Relaxed structures: Fm-3m AgCl(100) on P21/c Bi2O3(10-1)

4 cells of AgCl(100) on 1 of Bi2O3(10-1), with [01-1] along [101]; the film is strained by +3.5% and −3.7% in the plane and +0.2% along its normal. The learned potential PET-MAD placed the film on the substrate, for up to three pairs of terminations. DFT then relaxed up to 6 Å on each side of the interface, with the rest of the substrate held and the rest of the film rigid, and the same atoms of each slab alone.

The interface (32 Ag, 28 Bi, 32 Cl and 42 O atoms), relaxed in r2SCAN+rVV10:
134
Lattice="7.495 0 0 0 8.0576 0 0 0 53.76" pbc="T T F"
O 7.407 3.695 6.793
Bi 5.25 4.451 6.912
Bi 0.958 5.331 7.496
O 3.081 4.641 7.712
O 6.172 6.117 7.822
O 5.322 3.447 8.73
O 2.1 1.764 8.88
Bi 7.366 2.294 8.942
O 0.859 4.277 9.338
Bi 2.692 7.829 9.442
O 4.935 0.303 9.584
Bi 3.198 3.637 9.613
Bi 5.94 6.569 10.031
O 0.506 7.623 10.256
O 3.741 5.732 10.515
O 7.144 2.383 11.143
O 2.878 0.344 11.487
Bi 4.772 1.503 11.695
Bi 0.093 4.375 12.113
O 2.3 3.798 12.22
O 5.903 7.82 12.171
Bi 0.613 0.349 12.262
Bi 3.442 5.536 12.691
O 5.35 4.414 12.944
O 1.083 6.437 13.164
O 4.515 1.62 13.914
O 0.249 3.644 14.134
Bi 2.156 2.522 14.387
O 3.281 4.286 14.839
Bi 5.028 7.688 14.809
O 7.239 0.257 14.928
Bi 5.492 3.659 14.959
Bi 0.869 6.55 15.381
O 2.776 7.673 15.633
O 6.005 5.649 15.854
O 1.942 2.409 16.604
O 5.17 0.385 16.824
Bi 7.078 1.507 17.076
Bi 2.455 4.399 17.499
O 0.707 7.8 17.529
Bi 2.918 0.37 17.648
O 4.665 3.772 17.618
Bi 5.79 5.536 18.071
O 0.203 4.414 18.323
O 3.431 6.437 18.543
O 6.863 1.62 19.294
O 2.597 3.644 19.514
Bi 4.504 2.522 19.766
O 5.641 4.267 20.224
Bi 7.349 7.723 20.207
O 2.047 0.254 20.286
Bi 0.364 3.685 20.347
Bi 3.17 6.569 20.756
O 5.069 7.723 21.013
O 0.828 5.666 21.248
O 4.252 2.342 21.964
O 7.446 0.454 22.22
Bi 1.98 1.514 22.478
Bi 4.797 4.424 22.781
O 3.002 7.787 22.902
Bi 5.231 0.293 23.027
O 7.065 3.784 23.081
Bi 0.67 5.747 23.494
O 2.609 4.639 23.698
O 5.794 6.337 23.653
O 1.812 2.011 24.661
O 4.885 3.589 24.765
Bi 6.983 2.706 24.991
Bi 2.76 3.684 25.587
O 0.387 4.492 25.571
Ag 5.392 6.05 25.785
Cl 0.474 7.448 26.273
Ag 2.519 0.609 27.224
Cl 4.69 1.923 27.485
Cl 3.787 6.252 27.572
Ag 7.436 5.152 27.741
Cl 0.705 2.489 27.871
Ag 6.163 7.808 27.971
Ag 4.442 2.525 30.109
Cl 6.426 4.712 30.087
Ag 0.806 6.505 30.228
Cl 2.542 0.329 30.271
Ag 4.446 6.502 30.252
Cl 6.276 0.528 30.406
Ag 0.771 2.474 30.433
Cl 2.67 4.43 30.363
Ag 2.611 0.456 33.047
Ag 6.359 0.456 33.047
Cl 0.738 2.471 33.047
Cl 4.485 2.471 33.047
Ag 2.611 4.485 33.047
Ag 6.359 4.485 33.047
Cl 0.738 6.5 33.047
Cl 4.485 6.5 33.047
Cl 2.611 0.456 35.804
Cl 6.359 0.456 35.804
Ag 0.738 2.471 35.804
Ag 4.485 2.471 35.804
Cl 2.611 4.485 35.804
Cl 6.359 4.485 35.804
Ag 0.738 6.5 35.804
Ag 4.485 6.5 35.804
Ag 2.611 0.456 38.56
Ag 6.359 0.456 38.56
Cl 0.738 2.471 38.56
Cl 4.485 2.471 38.56
Ag 2.611 4.485 38.56
Ag 6.359 4.485 38.56
Cl 0.738 6.5 38.56
Cl 4.485 6.5 38.56
Cl 2.611 0.456 41.317
Cl 6.359 0.456 41.317
Ag 0.738 2.471 41.317
Ag 4.485 2.471 41.317
Cl 2.611 4.485 41.317
Cl 6.359 4.485 41.317
Ag 0.738 6.5 41.317
Ag 4.485 6.5 41.317
Cl 0.764 2.48 44.038
Cl 4.511 2.48 44.038
Cl 0.764 6.509 44.038
Cl 4.511 6.509 44.038
Ag 2.639 0.462 44.163
Ag 6.386 0.462 44.163
Ag 2.639 4.491 44.163
Ag 6.386 4.491 44.163
Ag 0.746 2.479 46.738
Ag 4.494 2.479 46.738
Ag 0.746 6.508 46.738
Ag 4.494 6.508 46.738
Cl 2.62 0.469 46.945
Cl 6.368 0.469 46.945
Cl 2.62 4.498 46.945
Cl 6.368 4.498 46.945

The strained slab of Fm-3m AgCl(100) alone (32 Ag and 32 Cl atoms), relaxed in r2SCAN+rVV10:
64
Lattice="7.495 0 0 0 8.0576 0 0 0 33.6" pbc="T T F"
Cl 4.904 3.212 7
Cl 0.314 7.242 6.971
Cl 1.262 2.748 7.168
Cl 3.956 6.774 7.161
Ag 3.32 1.147 7.419
Ag 1.887 5.184 7.434
Ag 6.446 1.309 7.494
Ag 6.266 5.354 7.524
Ag 4.471 2.498 9.85
Ag 0.748 2.473 9.887
Ag 0.759 6.529 9.866
Ag 4.497 6.505 9.884
Cl 6.29 0.404 10.037
Cl 2.556 0.518 10.029
Cl 6.445 4.427 10.043
Cl 2.683 4.555 10.029
Ag 2.613 0.469 12.742
Ag 6.36 0.469 12.742
Cl 0.739 2.484 12.742
Cl 4.486 2.484 12.742
Ag 2.613 4.498 12.742
Ag 6.36 4.498 12.742
Cl 0.739 6.512 12.742
Cl 4.486 6.512 12.742
Cl 2.613 0.469 15.499
Cl 6.36 0.469 15.499
Ag 0.739 2.484 15.499
Ag 4.486 2.484 15.499
Cl 2.613 4.498 15.499
Cl 6.36 4.498 15.499
Ag 0.739 6.512 15.499
Ag 4.486 6.512 15.499
Ag 2.613 0.469 18.256
Ag 6.36 0.469 18.256
Cl 0.739 2.484 18.256
Cl 4.486 2.484 18.256
Ag 2.613 4.498 18.256
Ag 6.36 4.498 18.256
Cl 0.739 6.512 18.256
Cl 4.486 6.512 18.256
Cl 2.613 0.469 21.012
Cl 6.36 0.469 21.012
Ag 0.739 2.484 21.012
Ag 4.486 2.484 21.012
Cl 2.613 4.498 21.012
Cl 6.36 4.498 21.012
Ag 0.739 6.512 21.012
Ag 4.486 6.512 21.012
Cl 0.765 2.493 23.733
Cl 4.513 2.493 23.733
Cl 0.765 6.522 23.733
Cl 4.513 6.522 23.733
Ag 2.64 0.475 23.858
Ag 6.387 0.475 23.858
Ag 2.64 4.504 23.858
Ag 6.387 4.504 23.858
Ag 0.748 2.492 26.433
Ag 4.495 2.492 26.433
Ag 0.748 6.521 26.433
Ag 4.495 6.521 26.433
Cl 2.621 0.482 26.64
Cl 6.369 0.482 26.64
Cl 2.621 4.511 26.64
Cl 6.369 4.511 26.64
